Relaxed structures: Fm-3m TiN(100) on F-43m InP(100)

4 cells of TiN(100) on 2 of InP(100), with [01-1] along [001]; the film is strained by −1.7% and −1.7% in the plane and +0.8% along its normal. The learned potential PET-MAD placed the film on the substrate, for up to three pairs of terminations. DFT then relaxed up to 6 Å on each side of the interface, with the rest of the substrate held and the rest of the film rigid, and the same atoms of each slab alone.

The interface (16 In, 24 N, 16 P and 24 Ti atoms), relaxed in r2SCAN+rVV10:
80
Lattice="4.162 4.162 0 -4.162 4.162 0 0 0 48" pbc="T T F"
In -0.001 0.005 6.776
P 0.001 2.387 6.984
P 0.001 5.946 6.981
In -2.08 6.242 8.536
In 2.078 6.242 8.537
P -2.088 4.161 10.025
P 2.088 4.16 10.025
In 0 0 11.488
In 0 4.162 11.488
P 0 2.081 12.96
P 0 6.243 12.96
In -2.081 2.081 14.431
In 2.081 2.081 14.431
P -2.081 4.162 15.903
P 2.081 4.162 15.903
In 0 0 17.374
In 0 4.162 17.374
P 0 2.081 18.846
P 0 6.243 18.846
In -2.081 2.081 20.317
In 2.081 2.081 20.317
P -2.081 4.162 21.789
P 2.081 4.162 21.789
In 0 0 23.26
In 0 4.162 23.26
P 0.001 2.095 24.741
P 0.001 6.228 24.74
In -2.078 6.241 26.242
In 2.08 6.242 26.242
P -2.408 4.162 27.754
P 2.413 4.162 27.754
In 0.002 4.133 28.112
N 0.003 4.159 30.443
Ti -2.132 4.158 30.506
Ti 2.139 4.158 30.506
N -2.077 6.239 30.49
N 2.084 6.239 30.49
N 0.003 8.32 30.516
Ti 0.003 2.059 30.608
Ti 0.003 6.255 30.609
Ti -2.078 2.077 32.631
N 0.003 2.081 32.594
Ti -4.159 4.158 32.648
N -2.077 4.158 32.591
Ti 0.003 4.157 32.609
N 2.084 4.158 32.591
Ti -2.078 6.239 32.631
N 0.003 6.234 32.595
Ti 0.004 2.076 34.706
Ti -2.078 4.158 34.702
Ti 2.085 4.158 34.702
Ti 0.004 6.239 34.705
N -2.077 2.077 34.763
N -4.158 4.158 34.767
N 0.003 4.158 34.752
N -2.077 6.239 34.763
N 0.005 2.077 36.847
N -2.076 4.158 36.847
N 2.086 4.158 36.847
N 0.005 6.239 36.847
Ti -2.077 2.078 36.881
Ti -4.158 4.159 36.881
Ti 0.004 4.159 36.881
Ti -2.077 6.24 36.881
Ti 0.001 2.075 38.968
Ti -2.08 4.156 38.968
N 0.003 4.156 38.99
Ti 2.082 4.156 38.968
N -2.078 6.237 38.99
Ti 0.001 6.237 38.968
N 2.084 6.237 38.99
N 0.003 8.318 38.99
Ti 0.003 4.155 40.987
Ti -2.078 6.237 40.987
Ti 2.085 6.237 40.987
Ti 0.004 8.318 40.987
N 0.004 2.077 41.19
N -2.077 4.158 41.19
N 2.085 4.158 41.19
N 0.004 6.239 41.19

The strained slab of Fm-3m TiN(100) alone (24 N and 24 Ti atoms), relaxed in r2SCAN+rVV10:
48
Lattice="4.162 4.162 0 -4.162 4.162 0 0 0 24" pbc="T T F"
N -2.075 2.077 6.63
N -4.156 4.158 6.63
N 0.006 4.158 6.63
N -2.075 6.239 6.63
Ti 0.006 2.077 6.816
Ti -2.075 4.158 6.816
Ti 2.087 4.158 6.815
Ti 0.006 6.239 6.815
Ti -2.075 2.077 8.841
N 0.006 2.077 8.799
Ti -4.156 4.158 8.841
N -2.075 4.158 8.799
Ti 0.006 4.158 8.841
N 2.087 4.158 8.799
Ti -2.075 6.239 8.841
N 0.006 6.239 8.799
Ti 0.006 2.077 10.896
Ti -2.075 4.158 10.896
Ti 2.087 4.158 10.896
Ti 0.007 6.239 10.896
N -2.075 2.077 10.966
N -4.156 4.158 10.966
N 0.006 4.158 10.966
N -2.075 6.239 10.966
N 0.007 2.077 13.05
N -2.074 4.158 13.05
N 2.088 4.158 13.05
N 0.007 6.239 13.05
Ti -2.075 2.078 13.083
Ti -4.156 4.159 13.083
Ti 0.006 4.159 13.083
Ti -2.075 6.24 13.083
N -2.076 2.075 15.192
Ti 0.004 2.075 15.17
N -4.157 4.156 15.192
Ti -2.078 4.156 15.17
N 0.005 4.156 15.192
Ti 2.085 4.156 15.17
N -2.076 6.237 15.192
Ti 0.004 6.237 15.17
Ti -2.075 2.075 17.19
Ti -4.156 4.156 17.19
Ti 0.006 4.156 17.19
Ti -2.075 6.237 17.19
N 0.006 2.077 17.392
N -2.075 4.158 17.392
N 2.087 4.158 17.392
N 0.006 6.239 17.392

The interface (16 In, 24 N, 16 P and 24 Ti atoms), relaxed in r2SCAN+rVV10:
80
Lattice="4.162 4.162 0 -4.162 4.162 0 0 0 50.4" pbc="T T F"
P 0.004 6.188 7.173
In -1.606 6.25 8.996
In 1.603 6.253 9.006
P -2.086 4.17 10.407
P 2.081 4.167 10.404
In -0.003 0.025 11.902
In -0.002 4.137 11.898
P 0 2.081 13.367
P 0 6.243 13.367
In -2.081 2.081 14.838
In 2.081 2.081 14.838
P -2.081 4.162 16.31
P 2.081 4.162 16.31
In 0 0 17.781
In 0 4.162 17.781
P 0 2.081 19.253
P 0 6.243 19.253
In -2.081 2.081 20.724
In 2.081 2.081 20.724
P -2.081 4.162 22.196
P 2.081 4.162 22.196
In 0 0 23.667
In 0 4.162 23.667
P 0 2.081 25.139
P 0 6.243 25.139
In -2.053 2.082 26.623
In 2.052 2.082 26.617
P -2.112 4.165 28.099
P 2.049 4.161 28.099
In -0.042 4.631 29.564
In -0.042 7.863 29.566
P 0.384 2.087 30.764
N 0.082 2.087 32.532
Ti -4.062 4.119 32.533
N -1.975 4.157 32.52
Ti 0.1 4.218 32.534
N 2.187 4.18 32.52
Ti -1.925 6.25 32.499
Ti -2.035 2.087 32.611
N 0.105 6.249 32.558
N -1.978 2.088 34.612
Ti 0.111 2.087 34.648
N -4.057 4.165 34.629
N 0.105 4.172 34.629
N -1.98 6.25 34.593
Ti -1.975 4.179 34.664
Ti 2.187 4.158 34.664
Ti 0.104 6.25 34.68
Ti -1.976 2.088 36.735
Ti -1.983 6.25 36.747
N 0.104 2.088 36.768
Ti -4.06 4.173 36.754
N -1.978 4.17 36.795
Ti 0.102 4.164 36.754
N 2.184 4.168 36.795
N 0.1 6.25 36.799
N -1.978 2.088 38.886
Ti 0.102 2.089 38.919
N -4.059 4.169 38.886
Ti -1.979 4.17 38.919
N 0.103 4.169 38.886
Ti 2.183 4.17 38.919
N -1.978 6.25 38.886
Ti 0.102 6.251 38.919
Ti -1.981 2.086 41.006
N 0.101 2.086 41.028
Ti -4.062 4.167 41.006
N -1.98 4.167 41.028
Ti 0.1 4.167 41.006
N 2.182 4.167 41.028
Ti -1.981 6.248 41.006
N 0.101 6.248 41.028
Ti 0.102 2.086 43.026
Ti -1.979 4.167 43.026
Ti 2.183 4.167 43.026
Ti 0.102 6.247 43.026
N -1.979 2.088 43.228
N -4.06 4.169 43.228
N 0.102 4.169 43.228
N -1.979 6.25 43.228
